Relaxed surfaces of MnCo3Si4 (R3)

Miller indices refer to the conventional cell with roughly a = 6.3 Å, c = 7.7 Å. A slab's termination, or an adsorbate's site, needn't be the most stable one. Unless it was free, the lattice is the bulk crystal's, which may come from another functional.

A (11-23) slab (15 Co, 5 Mn and 20 Si atoms, net moment 19.3 μB), relaxed in r2SCAN with the first 20 atoms held:
40
Lattice="4.4204 0 0 0.0143 9.8971 0 0 0 22.821" pbc="T T F"
Mn 4.384 3.994 5.876
Si 0.013 6.425 5.859
Si 0.934 8.836 6.039
Co 0.869 1.337 6.107
Si 3.026 0.597 6.201
Si 2.235 3.159 6.412
Co 2.093 5.498 6.431
Co 3.12 8.09 6.538
Si 4.418 2.335 7.909
Co 0.952 7.413 7.929
Mn 4.378 0.009 8.02
Si 0.863 4.943 8.17
Si 3.085 6.529 8.223
Co 2.163 1.581 8.397
Co 3.127 4.075 8.494
Si 2.239 9.175 8.508
Si 0.042 8.275 9.839
Co 0.952 3.42 9.889
Mn 4.376 5.962 10.02
Si 0.819 0.968 10.112
Si 3.048 2.591 10.252
Co 2.188 7.546 10.325
Co 3.121 0.148 10.498
Si 2.238 5.216 10.489
Si 0.05 4.36 11.828
Co 0.895 9.34 11.896
Mn 4.368 2.02 12.036
Si 0.873 6.913 12.053
Si 3.087 8.531 12.241
Co 2.179 3.558 12.269
Co 3.158 6.128 12.423
Si 2.154 1.217 12.553
Co 0.989 5.384 13.769
Si 0.052 0.392 14.019
Si 0.961 3.041 14.24
Si 3.184 4.571 14.18
Mn 0.03 7.866 14.175
Co 2.222 9.398 14.188
Co 3.184 2.233 14.279
Si 2.278 7.047 14.572

A (11-23) slab (15 Co, 5 Mn and 20 Si atoms, net moment 19.3 μB), relaxed in r2SCAN with the first 21 atoms held:
40
Lattice="4.4204 0 0 0.0143 9.8971 0 0 0 22.821" pbc="T T F"
Si 2.284 7.035 5.755
Co 3.194 2.224 6.044
Si 0.969 3.032 6.088
Si 3.182 4.56 6.144
Mn 0.038 7.859 6.142
Co 2.239 9.39 6.142
Si 0.07 0.385 6.324
Co 0.988 5.373 6.554
Si 2.165 1.223 7.773
Co 3.164 6.112 7.899
Co 2.174 3.551 8.06
Si 3.116 8.526 8.088
Mn 4.371 2.004 8.291
Si 0.871 6.902 8.257
Si 0.028 4.32 8.508
Co 0.952 9.362 8.458
Si 2.225 5.22 9.839
Co 3.113 0.12 9.853
Co 2.168 7.532 9.968
Si 3.065 2.588 10.076
Si 0.819 0.968 10.209
Mn 4.372 5.957 10.306
Co 0.917 3.412 10.438
Si 0.033 8.258 10.432
Si 2.215 9.186 11.825
Co 2.161 1.587 11.924
Co 3.153 4.086 11.862
Si 3.081 6.538 12.1
Si 0.872 4.95 12.157
Mn 4.366 0.007 12.29
Si 4.418 2.33 12.418
Co 0.941 7.417 12.38
Co 3.113 8.096 13.78
Si 2.235 3.163 13.92
Co 2.094 5.506 13.897
Si 3.03 0.6 14.125
Co 0.872 1.333 14.215
Si 0.928 8.841 14.28
Mn 4.385 3.999 14.447
Si 0.011 6.433 14.462

A (11-23) slab with S added as an adsorbate (30 Co, 10 Mn, 1 S and 40 Si atoms, net moment 37.1 μB), relaxed in r2SCAN with the first 42 atoms held:
81
Lattice="8.8408 0 0 0.0143 9.8971 0 0 0 22.821" pbc="T T F"
Si 2.284 7.035 5.755
Si 6.704 7.035 5.755
Co 3.194 2.224 6.044
Co 7.615 2.224 6.044
Si 0.969 3.032 6.088
Si 5.389 3.032 6.088
Si 3.182 4.56 6.144
Si 7.602 4.56 6.144
Mn 0.038 7.859 6.142
Mn 4.459 7.859 6.142
Co 2.239 9.39 6.142
Co 6.659 9.39 6.142
Si 0.07 0.385 6.324
Si 4.49 0.385 6.324
Co 0.988 5.373 6.554
Co 5.409 5.373 6.554
Si 2.165 1.223 7.773
Si 6.585 1.223 7.773
Co 3.164 6.112 7.899
Co 7.584 6.112 7.899
Co 2.174 3.551 8.06
Co 6.595 3.551 8.06
Si 3.116 8.526 8.088
Si 7.536 8.526 8.088
Mn 4.371 2.004 8.291
Mn 8.791 2.004 8.291
Si 0.871 6.902 8.257
Si 5.291 6.902 8.257
Si 0.028 4.32 8.508
Si 4.448 4.32 8.508
Co 0.952 9.362 8.458
Co 5.372 9.362 8.458
Si 2.225 5.22 9.839
Si 6.645 5.22 9.839
Co 3.113 0.12 9.853
Co 7.533 0.12 9.853
Co 2.168 7.532 9.968
Co 6.588 7.532 9.968
Si 3.065 2.588 10.076
Si 7.485 2.588 10.076
Si 0.819 0.968 10.209
Si 5.239 0.968 10.209
Mn 4.369 5.954 10.314
Mn 8.791 5.963 10.307
Co 0.925 3.414 10.448
Co 5.342 3.416 10.44
Si 0.034 8.26 10.429
Si 4.457 8.26 10.433
Si 2.222 9.175 11.809
Si 6.639 9.18 11.822
Co 2.175 1.588 11.945
Co 6.587 1.576 11.921
Co 3.159 4.073 11.884
Co 7.57 4.089 11.857
Si 7.49 6.544 12.094
Si 3.078 6.555 12.102
Si 5.278 4.94 12.18
Si 0.858 4.963 12.155
Mn 4.365 9.896 12.311
Mn 8.808 9.895 12.269
Si 4.452 2.307 12.362
Si 8.83 2.32 12.388
Co 0.94 7.427 12.389
Co 5.347 7.415 12.385
Si 2.143 3.217 13.848
Co 3.135 8.095 13.835
Co 7.527 8.103 13.779
Si 6.653 3.216 13.89
Co 2.074 5.528 13.896
Co 6.522 5.521 13.895
Si 2.978 0.533 14.147
Si 7.482 0.585 14.111
Co 0.847 1.355 14.187
Co 5.379 1.384 14.209
Si 5.361 8.832 14.264
Si 0.904 8.851 14.28
Si 4.405 6.333 14.443
Mn 4.329 3.852 14.526
Mn 8.778 4.01 14.468
Si 8.827 6.435 14.465
S 3.935 1.815 15.76

A (11-23) slab with S added as an adsorbate (30 Co, 10 Mn, 1 S and 40 Si atoms, net moment 38.1 μB), relaxed in r2SCAN with the first 40 atoms held:
81
Lattice="8.8408 0 0 0.0143 9.8971 0 0 0 22.821" pbc="T T F"
Mn 4.384 3.994 5.876
Mn 8.804 3.994 5.876
Si 0.013 6.425 5.859
Si 4.434 6.425 5.859
Si 0.934 8.836 6.039
Si 5.354 8.836 6.039
Co 0.869 1.337 6.107
Co 5.29 1.337 6.107
Si 3.026 0.597 6.201
Si 7.447 0.597 6.201
Si 2.235 3.159 6.412
Si 6.655 3.159 6.412
Co 2.093 5.498 6.431
Co 6.513 5.498 6.431
Co 3.12 8.09 6.538
Co 7.54 8.09 6.538
Si 4.418 2.335 7.909
Si 8.838 2.335 7.909
Co 0.952 7.413 7.929
Co 5.372 7.413 7.929
Mn 4.378 0.009 8.02
Mn 8.799 0.009 8.02
Si 0.863 4.943 8.17
Si 5.283 4.943 8.17
Si 3.085 6.529 8.223
Si 7.505 6.529 8.223
Co 2.163 1.581 8.397
Co 6.583 1.581 8.397
Co 3.127 4.075 8.494
Co 7.548 4.075 8.494
Si 2.239 9.175 8.508
Si 6.66 9.175 8.508
Si 0.042 8.275 9.839
Si 4.462 8.275 9.839
Co 0.952 3.42 9.889
Co 5.372 3.42 9.889
Mn 4.376 5.962 10.02
Mn 8.796 5.962 10.02
Si 0.819 0.968 10.112
Si 5.239 0.968 10.112
Si 7.469 2.587 10.25
Si 3.048 2.591 10.251
Co 2.19 7.544 10.338
Co 6.603 7.539 10.327
Co 3.123 0.141 10.499
Co 7.54 0.146 10.495
Si 2.245 5.213 10.503
Si 6.655 5.212 10.482
Si 0.044 4.352 11.819
Si 4.463 4.361 11.821
Co 0.9 9.344 11.914
Co 5.317 9.326 11.885
Mn 4.366 2.027 12.015
Mn 8.8 2.01 12.041
Si 0.855 6.899 12.034
Si 5.29 6.908 12.068
Si 7.498 8.528 12.221
Co 2.176 3.552 12.278
Co 6.599 3.554 12.262
Si 3.077 8.54 12.257
Co 7.569 6.115 12.415
Si 6.568 1.224 12.516
Co 3.155 6.142 12.481
Si 2.183 1.2 12.573
Co 0.96 5.358 13.763
Co 5.409 5.36 13.767
Si 4.492 0.443 13.937
Si 0.082 0.384 14.037
Mn 8.826 7.87 14.116
Si 5.388 3.02 14.234
Si 3.188 4.53 14.178
Si 7.592 4.548 14.18
Mn 4.499 7.93 14.188
Co 2.238 9.369 14.22
Co 6.648 9.402 14.174
Co 3.18 2.233 14.305
Co 7.606 2.205 14.264
Si 0.957 3.027 14.253
Si 2.168 6.996 14.565
Si 6.704 7.011 14.574
S 3.142 8.197 16.028
